Relaxed structures from a DFT study of interstitial H in amorphous Ga-Zn oxide (Ga:Zn = 1:1)

They can include metastable forms and reference structures, such as a clean host or a free molecule. Learned potentials proposed many of the starting structures, and made any amorphous part.

A periodic cell (Ga36HO90Zn36, charge -1), relaxed in HSE06:
163
Lattice="12.5286 0 0 0 12.5286 0 0 0 12.5286" pbc="T T T"
Ga 11.891 6.22 0.011
Zn 9.115 4.526 0.145
O 8.799 9.912 0.1
O 2.245 2.51 0.219
O 1.517 8.701 0.364
O 4.288 0.394 0.457
O 7.323 1.223 0.468
Ga 2.84 7.35 0.489
O 9.893 2.766 0.603
Ga 11.75 3.002 0.571
O 3.412 5.359 0.609
O 4.289 8.532 0.795
O 6.188 4.38 1.108
O 12.435 4.757 1.081
O 11.379 7.616 1.12
O 12.04 10.459 1.059
H 4.399 2.865 1.48
Ga 6.874 6.261 1.471
Ga 7.837 9.635 1.649
Zn 6.174 2.466 1.747
Ga 0.247 8.813 1.651
Zn 8.938 1.408 1.75
O 8.609 5.388 1.833
O 7.885 7.812 1.835
O 12.339 1.918 1.917
Zn 11.926 12.254 1.905
Ga 4.349 4.485 2.043
Zn 9.709 7.12 2.065
O 9.969 12.406 2.122
O 1.898 6.925 2.191
Ga 4.359 9.678 2.202
O 6.129 10.229 2.193
Zn 1.775 2.264 2.269
Ga 1.173 5.264 2.438
Zn 4.203 0.204 2.48
O 3.242 11.05 2.481
O 5.44 6.307 2.628
O 2.475 4.057 2.781
O 5.958 0.866 2.886
O 7.944 2.588 3.025
O 8.61 10.13 3.258
O 3.025 1.392 3.447
Ga 8.588 4.289 3.396
O 0.688 9.085 3.434
Zn 11.25 2.609 3.511
O 0.446 12.174 3.516
O 5.124 3.8 3.688
O 10.346 4.226 3.755
O 4.001 8.707 3.806
Zn 1.803 10.883 3.759
Ga 9.602 11.737 3.812
Ga 5.44 7.544 3.94
O 10.344 7.489 3.861
Zn 2.117 7.793 3.965
Zn 6.681 10.813 3.963
O 0.456 5.364 4.155
Ga 6.982 1.432 4.316
Ga 3.925 2.572 4.483
Zn 8.77 8.507 4.464
Zn 11.59 8.948 4.518
O 10.56 0.946 4.553
O 0.354 2.442 4.619
O 7.929 12.307 4.618
O 7.666 5.251 4.695
Zn 11.129 5.842 4.666
O 6.793 8.513 4.663
Ga 12.409 0.678 4.872
O 10.626 10.587 4.866
Ga 5.871 4.881 4.957
Ga 1.194 3.976 5.157
O 4.835 6.387 5.255
O 5.292 1.679 5.44
O 5.505 11.174 5.47
O 2.943 3.659 5.566
Zn 4.138 9.817 5.578
O 2.388 10.589 5.594
O 7.787 2.322 5.824
O 2.239 7.564 5.913
Zn 9.535 1.599 6.143
O 11.945 7.964 6.207
Zn 4.552 0.071 6.309
O 8.947 7.864 6.423
O 10.494 5.467 6.497
Zn 8.573 5.831 6.458
Zn 7.426 11.76 6.514
O 5.659 4.095 6.572
Zn 6.841 8.201 6.589
Zn 10.767 11.233 6.634
O 12.496 12.464 6.564
Ga 3.803 6.988 6.68
O 2.798 0.507 6.878
O 0.823 4.333 6.944
Ga 6.324 2.391 6.975
O 4.711 8.56 7.031
Ga 1.599 11.498 6.997
Ga 1 8.28 7.117
O 10.852 2.548 7.193
O 9.277 12.398 7.17
Ga 11.546 4.229 7.342
Ga 10.524 7.972 7.364
Zn 2.828 4.084 7.464
O 6.902 6.411 7.48
O 7.148 9.973 7.484
O 6.331 0.57 7.613
O 0.573 10.024 7.603
Zn 11.928 1.223 7.994
O 3.846 5.705 7.982
O 10.319 9.834 8.003
Ga 5.672 5.105 8.151
O 3.737 2.646 8.448
Ga 2.475 1.274 8.56
Zn 5.401 9.445 8.586
Ga 8.585 9.877 8.617
O 1.381 7.601 8.749
O 6.355 3.255 8.765
O 1.777 11.949 8.886
O 0.855 2.032 9.049
O 8.911 5.297 9.03
O 10.929 7.332 9.035
O 4.838 11.26 8.956
Zn 9.436 0.276 9.081
Zn 12.018 10.636 9.112
O 11.714 4.501 9.193
Zn 7.697 6.801 9.317
Ga 6.397 12.242 9.258
Zn 8.237 3.558 9.435
O 11.374 12.463 9.427
O 8.03 11.4 9.641
Ga 4.947 2.392 9.84
Ga 10.499 5.741 9.825
O 8.287 8.54 9.823
O 9.043 1.901 9.889
O 5.968 5.759 9.906
Ga 3.272 11.563 9.857
Zn 2.083 6.32 9.979
Ga 0.475 3.552 10.075
Zn 12.49 8.07 10.058
O 3.377 0.918 10.329
O 2.051 4.386 10.435
O 5.601 8.772 10.373
O 6.055 1.014 10.516
Zn 12.518 0.737 10.765
Ga 5.165 7.109 10.941
O 12.013 9.789 10.86
O 4.715 3.572 11.243
O 0.434 6.569 11.174
O 3.38 7.086 11.195
Zn 7.511 9.777 11.155
O 2.96 10.48 11.205
O 12.167 2.591 11.388
O 7.795 3.895 11.394
Zn 8.407 1.982 11.625
Ga 6.176 4.643 11.746
O 10.357 5.64 11.673
Zn 4.598 9.781 11.821
O 6.141 10.977 11.85
Ga 3.02 3.988 11.971
Zn 1.144 10.428 11.986
Ga 2.729 0.851 12.125
O 1.131 12.454 12.064
O 6.364 6.49 12.22
Ga 5.962 0.193 12.261
Zn 10.668 9.893 12.337

A periodic cell (Ga36HO90Zn36, charge -1), relaxed in r2SCAN:
163
Lattice="12.5286 0 0 0 12.5286 0 0 0 12.5286" pbc="T T T"
O 8.867 10.145 0.035
Zn 9.162 4.536 0.087
O 2.339 2.563 0.258
O 1.625 8.831 0.336
Ga 2.703 7.306 0.391
O 4.323 0.508 0.47
O 7.345 1.142 0.479
O 9.787 2.708 0.532
Ga 11.641 2.941 0.54
O 3.389 5.361 0.708
O 4.267 8.429 0.804
O 11.286 7.786 0.905
O 12.024 4.714 1.032
O 5.795 4.082 1.099
O 12.135 10.425 1.125
Ga 7.077 6.515 1.377
O 8.087 7.982 1.579
Ga 0.335 8.66 1.61
Ga 7.9 9.82 1.565
Zn 8.976 1.348 1.742
O 1.301 6.756 1.699
Zn 6.269 2.395 1.755
O 8.558 5.393 1.78
O 12.242 1.816 1.872
Zn 11.989 12.235 1.889
Zn 9.807 7.212 2.034
O 10.003 12.365 2.12
Zn 1.661 2.631 2.227
Ga 4.519 5.042 2.187
Ga 4.359 9.654 2.174
O 6.15 10.227 2.168
Ga 1.089 4.974 2.297
Zn 4.098 0.235 2.465
O 3.241 11.049 2.476
O 5.768 6.416 2.634
O 5.853 0.939 2.91
O 7.97 2.561 3.011
O 3.019 1.676 3.221
O 8.647 10.15 3.217
Ga 8.619 4.282 3.361
O 3.163 5.793 3.397
O 0.796 8.879 3.431
Zn 11.22 2.536 3.457
O 5.122 3.89 3.644
O 0.453 12.064 3.567
O 10.382 4.2 3.713
Zn 1.791 10.706 3.735
O 10.397 7.49 3.83
O 4.092 8.744 3.802
Ga 9.622 11.723 3.815
Zn 1.858 7.249 3.967
Ga 5.513 7.625 3.986
Zn 6.69 10.687 3.995
H 3.269 5.27 4.211
O 0.512 5.489 4.156
Ga 6.977 1.396 4.312
Ga 3.967 2.607 4.442
Zn 8.923 8.631 4.525
Zn 11.693 8.943 4.494
O 10.553 0.881 4.568
O 0.291 2.427 4.644
Zn 11.135 5.835 4.636
O 7.904 12.277 4.592
O 7.759 5.224 4.712
O 6.907 8.591 4.667
Ga 12.425 0.637 4.87
O 10.555 10.469 4.901
Ga 5.979 4.878 4.973
Ga 1.098 3.989 5.134
O 5.03 6.435 5.313
O 5.247 1.684 5.433
O 2.924 3.808 5.389
O 5.5 11.17 5.475
Zn 4.12 9.798 5.55
O 2.365 10.537 5.599
O 7.765 2.305 5.808
O 2.265 7.49 5.924
Zn 9.515 1.582 6.135
O 11.992 7.959 6.188
Zn 4.509 0.049 6.284
O 8.995 7.861 6.426
O 10.537 5.447 6.471
Zn 8.629 5.82 6.511
Zn 7.398 11.731 6.492
O 5.634 4.078 6.554
Zn 6.881 8.188 6.589
Zn 10.765 11.226 6.634
O 12.468 12.43 6.575
Ga 3.855 6.99 6.672
O 2.74 0.532 6.779
O 0.837 4.286 6.941
Ga 6.305 2.377 6.978
O 4.736 8.572 7.029
Ga 1.59 11.475 6.985
Ga 1.051 8.274 7.109
O 10.822 2.528 7.195
O 9.252 12.379 7.156
Ga 11.549 4.197 7.346
Zn 2.849 4.086 7.369
Ga 10.577 7.997 7.356
O 6.933 6.397 7.465
O 7.156 9.96 7.486
O 6.312 0.562 7.588
O 0.58 10.007 7.627
Zn 11.903 1.204 7.99
O 3.861 5.683 7.966
O 10.335 9.841 8.015
Ga 5.69 5.092 8.152
O 3.735 2.632 8.345
Ga 2.45 1.281 8.493
Zn 5.412 9.422 8.604
Ga 8.597 9.873 8.619
O 6.338 3.244 8.763
O 1.408 7.608 8.758
O 4.858 11.251 8.944
O 1.825 11.963 8.858
O 0.837 2.027 9.014
O 8.905 5.284 8.971
O 10.976 7.348 9.021
Zn 9.433 0.283 9.061
Zn 12.007 10.603 9.126
O 11.715 4.498 9.191
Ga 6.41 12.249 9.238
Zn 7.701 6.809 9.313
O 11.366 12.442 9.417
Zn 8.21 3.567 9.455
O 8.034 11.404 9.641
Ga 4.892 2.357 9.809
Ga 10.489 5.761 9.778
O 8.281 8.544 9.842
O 9.021 1.904 9.871
O 6.014 5.765 9.892
Zn 2.057 6.253 9.9
Ga 3.309 11.595 9.86
Ga 0.457 3.519 10.081
Zn 0.008 8.093 10.088
O 3.385 0.977 10.304
O 2.027 4.365 10.444
O 5.567 8.734 10.392
O 6.056 1.01 10.512
Zn 12.5 0.692 10.759
Ga 5.152 7.055 10.925
O 12.058 9.804 10.881
Zn 7.558 9.839 11.148
O 4.655 3.603 11.15
O 0.474 6.583 11.196
O 3.364 6.95 11.165
O 3.008 10.587 11.267
O 12.149 2.534 11.372
O 7.753 3.857 11.438
Zn 8.41 1.929 11.621
O 10.275 5.741 11.602
Ga 6.119 4.529 11.816
Zn 4.576 9.72 11.85
O 6.122 10.933 11.87
Ga 3.029 4.05 11.98
Zn 1.153 10.512 12.037
Ga 2.746 0.901 12.125
O 1.146 12.511 12.076
Ga 5.96 0.16 12.252
O 6.279 6.358 12.278
Zn 10.744 9.806 12.423
Ga 11.856 6.237 12.517

A periodic cell (Ga36HO90Zn36, charge -1), relaxed in HSE06:
163
Lattice="12.5286 0 0 0 12.5286 0 0 0 12.5286" pbc="T T T"
Zn 9.159 4.536 0.086
O 8.875 10.145 0.051
O 2.347 2.554 0.251
O 1.622 8.822 0.336
Ga 2.711 7.311 0.406
O 4.322 0.501 0.462
O 7.337 1.137 0.47
O 9.788 2.706 0.528
Ga 11.641 2.942 0.54
O 3.387 5.351 0.719
O 4.261 8.441 0.808
O 11.292 7.776 0.915
O 12.026 4.712 1.025
O 5.783 4.071 1.106
O 12.14 10.418 1.126
Ga 7.072 6.516 1.37
O 8.086 7.977 1.568
Ga 0.339 8.657 1.609
Ga 7.906 9.813 1.574
Zn 8.968 1.338 1.728
O 1.309 6.753 1.698
Zn 6.279 2.387 1.756
O 8.544 5.39 1.776
O 12.234 1.818 1.867
Zn 11.981 12.225 1.905
Zn 9.803 7.217 2.036
O 10 12.365 2.135
Zn 1.665 2.615 2.219
Ga 4.518 5.044 2.192
Ga 4.371 9.657 2.178
O 6.16 10.228 2.16
Ga 1.096 4.974 2.29
Zn 4.098 0.239 2.459
O 3.256 11.046 2.487
O 5.768 6.421 2.626
O 5.852 0.943 2.922
O 7.974 2.555 3.011
O 3.027 1.678 3.223
O 8.646 10.148 3.221
Ga 8.613 4.277 3.351
O 3.169 5.796 3.407
O 0.791 8.871 3.429
Zn 11.232 2.539 3.464
O 5.12 3.899 3.647
O 0.458 12.065 3.572
O 10.374 4.198 3.692
Zn 1.797 10.706 3.739
O 10.392 7.487 3.833
O 4.123 8.753 3.803
Ga 9.618 11.722 3.821
Zn 1.832 7.227 3.984
Ga 5.524 7.62 3.983
Zn 6.691 10.688 3.991
H 3.262 5.253 4.206
O 0.512 5.483 4.159
Ga 6.981 1.394 4.314
Ga 3.974 2.612 4.435
Zn 8.924 8.63 4.532
Zn 11.691 8.935 4.499
O 10.558 0.879 4.572
O 0.296 2.42 4.647
Zn 11.128 5.821 4.627
O 7.907 12.277 4.59
O 7.757 5.21 4.704
O 6.914 8.582 4.663
Ga 12.423 0.633 4.869
O 10.555 10.471 4.897
Ga 5.98 4.878 4.973
Ga 1.102 3.982 5.128
O 5.043 6.438 5.311
O 5.247 1.694 5.434
O 2.924 3.807 5.377
Zn 4.13 9.801 5.547
O 5.505 11.178 5.474
O 2.38 10.555 5.603
O 7.763 2.292 5.811
O 2.268 7.502 5.934
Zn 9.52 1.58 6.141
O 11.992 7.973 6.205
Zn 4.514 0.06 6.284
O 9.003 7.863 6.434
O 10.538 5.426 6.462
Zn 8.635 5.826 6.499
Zn 7.391 11.74 6.496
O 5.649 4.08 6.553
Zn 6.88 8.189 6.586
Zn 10.756 11.23 6.629
O 12.473 12.427 6.57
Ga 3.861 6.996 6.661
O 2.746 0.531 6.796
O 0.836 4.271 6.931
Ga 6.306 2.379 6.974
O 4.742 8.57 7.026
Ga 1.595 11.479 6.986
Ga 1.053 8.276 7.121
O 10.829 2.526 7.199
O 9.249 12.38 7.158
Ga 11.553 4.193 7.345
Zn 2.859 4.088 7.356
Ga 10.577 8.013 7.364
O 6.942 6.397 7.463
O 7.157 9.96 7.483
O 6.304 0.569 7.592
O 0.595 10.01 7.632
O 3.874 5.684 7.94
Zn 11.921 1.205 7.983
O 10.33 9.849 8.018
Ga 5.694 5.102 8.144
O 3.723 2.637 8.357
Ga 2.452 1.28 8.502
Zn 5.409 9.427 8.604
Ga 8.591 9.878 8.614
O 6.328 3.247 8.755
O 1.398 7.605 8.763
O 4.856 11.253 8.949
O 1.827 11.964 8.858
O 0.842 2.028 9.024
O 8.908 5.283 8.991
O 10.959 7.347 9.02
Zn 9.434 0.284 9.066
Zn 12.013 10.62 9.125
O 11.721 4.502 9.186
Ga 6.4 12.254 9.238
Zn 7.704 6.808 9.316
O 11.366 12.453 9.413
Zn 8.192 3.572 9.464
O 8.025 11.409 9.63
Ga 4.89 2.369 9.805
Ga 10.495 5.757 9.78
O 8.265 8.559 9.836
O 8.995 1.901 9.867
O 6.011 5.77 9.882
Zn 2.037 6.268 9.935
Ga 3.306 11.596 9.858
Ga 0.455 3.522 10.084
Zn 12.518 8.091 10.083
O 3.385 0.972 10.3
O 5.543 8.716 10.383
O 6.041 1.012 10.506
O 2.013 4.371 10.464
Zn 12.507 0.707 10.754
Ga 5.145 7.042 10.921
O 12.059 9.808 10.873
O 4.651 3.608 11.15
O 0.444 6.583 11.19
O 3.365 6.938 11.187
Zn 7.583 9.868 11.151
O 3.012 10.588 11.26
O 12.145 2.542 11.373
O 7.741 3.859 11.448
Zn 8.414 1.942 11.626
O 10.276 5.736 11.602
Ga 6.109 4.518 11.836
Zn 4.579 9.714 11.834
O 6.123 10.938 11.854
Ga 3.026 4.048 11.987
Zn 1.159 10.505 12.033
Ga 2.749 0.897 12.117
O 1.155 12.509 12.058
Ga 5.954 0.16 12.239
O 6.269 6.345 12.277
Zn 10.755 9.809 12.421
Ga 11.849 6.233 12.52

A periodic cell (Ga36O90Zn36), relaxed in r2SCAN:
162
Lattice="12.5286 0 0 0 12.5286 0 0 0 12.5286" pbc="T T T"
Zn 9.258 4.606 0.059
Ga 12.177 6.276 0.087
Ga 2.431 7.674 0.076
O 8.776 9.98 0.07
O 2.092 2.405 0.175
O 4.298 0.458 0.412
O 7.336 1.289 0.453
Ga 11.806 2.977 0.505
O 1.603 9.252 0.519
O 9.903 2.809 0.565
O 4.168 8.544 0.681
O 11.275 7.769 0.871
O 0.009 4.639 0.992
O 5.775 4.268 1.117
O 2.981 4.848 1.051
O 11.788 10.381 1.276
Ga 7.049 6.458 1.45
O 1.194 6.969 1.416
Zn 8.964 1.473 1.727
Ga 0.237 8.808 1.659
Ga 7.892 9.749 1.65
Zn 6.26 2.559 1.758
O 8.588 5.391 1.769
O 12.146 1.762 1.852
O 8.048 7.921 1.875
Zn 11.776 12.178 1.873
Zn 9.836 7.172 1.993
Ga 4.325 9.671 2.119
O 9.843 12.407 2.115
Ga 1.47 5.337 2.238
O 6.134 10.194 2.193
Ga 4.387 5.09 2.293
Zn 4.221 0.231 2.411
O 3.288 11.105 2.51
O 5.66 6.477 2.624
Zn 1.361 1.603 2.657
O 5.894 1.031 2.853
O 7.95 2.629 3.012
O 3.137 1.711 3.127
O 2.964 5.9 3.294
O 8.639 10.127 3.314
Ga 8.591 4.329 3.376
O 0.589 12.283 3.403
Zn 11.176 2.579 3.457
O 0.836 8.932 3.451
O 5.109 3.921 3.651
O 10.341 4.216 3.742
Zn 1.791 10.76 3.698
O 10.449 7.477 3.808
O 4.029 8.757 3.783
Ga 9.562 11.74 3.812
O 0.468 5.131 3.868
Zn 2.279 7.585 3.966
Ga 5.481 7.65 3.999
Zn 6.671 10.678 4.028
Ga 6.987 1.436 4.302
Ga 4.012 2.598 4.434
Zn 8.827 8.439 4.416
O 10.516 0.945 4.534
O 0.396 2.313 4.465
Zn 11.677 8.961 4.494
Zn 11.219 5.803 4.563
O 7.875 12.304 4.604
O 7.697 5.292 4.69
O 6.859 8.596 4.698
O 10.818 10.694 4.777
Ga 12.318 0.559 4.854
Ga 5.917 4.911 4.994
Ga 1.145 3.913 5.07
O 4.98 6.466 5.322
O 5.299 1.681 5.413
O 2.905 3.612 5.448
O 5.49 11.17 5.494
Zn 4.093 9.836 5.599
O 2.332 10.567 5.564
O 7.779 2.372 5.802
O 2.296 7.563 5.941
Zn 9.504 1.623 6.144
O 11.994 7.969 6.177
Zn 4.553 0.074 6.324
O 10.543 5.512 6.439
Zn 8.613 5.831 6.448
O 8.98 7.851 6.382
Zn 7.395 11.746 6.506
O 5.6 4.096 6.574
Zn 6.88 8.191 6.62
Zn 10.713 11.205 6.604
O 12.465 12.426 6.553
Ga 3.845 7.002 6.715
O 2.777 0.525 6.787
O 0.825 4.338 6.831
Ga 6.324 2.413 6.98
O 4.737 8.586 7.048
Ga 1.583 11.487 6.977
O 10.876 2.566 7.115
Ga 1.047 8.277 7.106
O 9.257 12.405 7.137
Zn 2.853 4.087 7.339
Ga 11.564 4.252 7.301
Ga 10.565 7.929 7.326
O 6.942 6.384 7.496
O 7.168 9.969 7.487
O 6.34 0.604 7.593
O 0.609 9.997 7.653
Zn 11.898 1.219 7.956
O 3.836 5.69 8.008
O 10.32 9.813 7.963
Ga 5.678 5.105 8.191
O 3.721 2.671 8.388
Ga 2.457 1.297 8.48
Zn 5.426 9.449 8.607
Ga 8.601 9.881 8.629
O 1.437 7.54 8.727
O 6.334 3.294 8.783
O 1.773 12.001 8.832
O 0.838 2.056 8.948
O 4.873 11.285 8.884
O 10.993 7.344 9.025
Zn 9.412 0.312 9.056
O 11.779 4.555 9.138
O 8.931 5.314 9.081
Zn 11.946 10.602 9.078
Ga 6.412 12.279 9.25
Zn 7.703 6.814 9.343
O 11.343 12.447 9.363
Zn 8.192 3.598 9.485
O 8.042 11.425 9.631
Ga 4.878 2.4 9.835
Ga 10.542 5.753 9.817
O 8.292 8.553 9.849
Ga 3.29 11.577 9.761
O 9.042 1.945 9.87
O 5.982 5.787 9.947
Zn 2.186 6.228 9.873
Ga 0.444 3.501 10.049
Zn 0.039 8.095 10.003
O 3.389 0.926 10.277
O 5.588 8.784 10.408
O 6.067 1.075 10.485
O 1.96 4.389 10.509
Zn 12.464 0.697 10.715
O 11.983 9.78 10.843
Ga 5.199 7.132 11.022
O 2.939 10.348 10.975
O 4.619 3.593 11.235
Zn 7.498 9.827 11.152
O 12.061 2.52 11.292
O 3.446 6.778 11.305
O 0.811 6.942 11.361
O 7.781 3.941 11.477
Zn 8.498 2.026 11.643
O 10.632 5.628 11.654
Ga 6.114 4.602 11.802
Zn 4.578 9.878 11.808
Zn 1.101 10.522 11.762
O 6.115 11.046 11.797
Ga 2.914 3.874 12.036
O 1.111 12.429 11.974
Ga 2.706 0.838 12.08
Ga 5.981 0.271 12.227
O 6.398 6.449 12.283
Zn 10.662 9.675 12.385
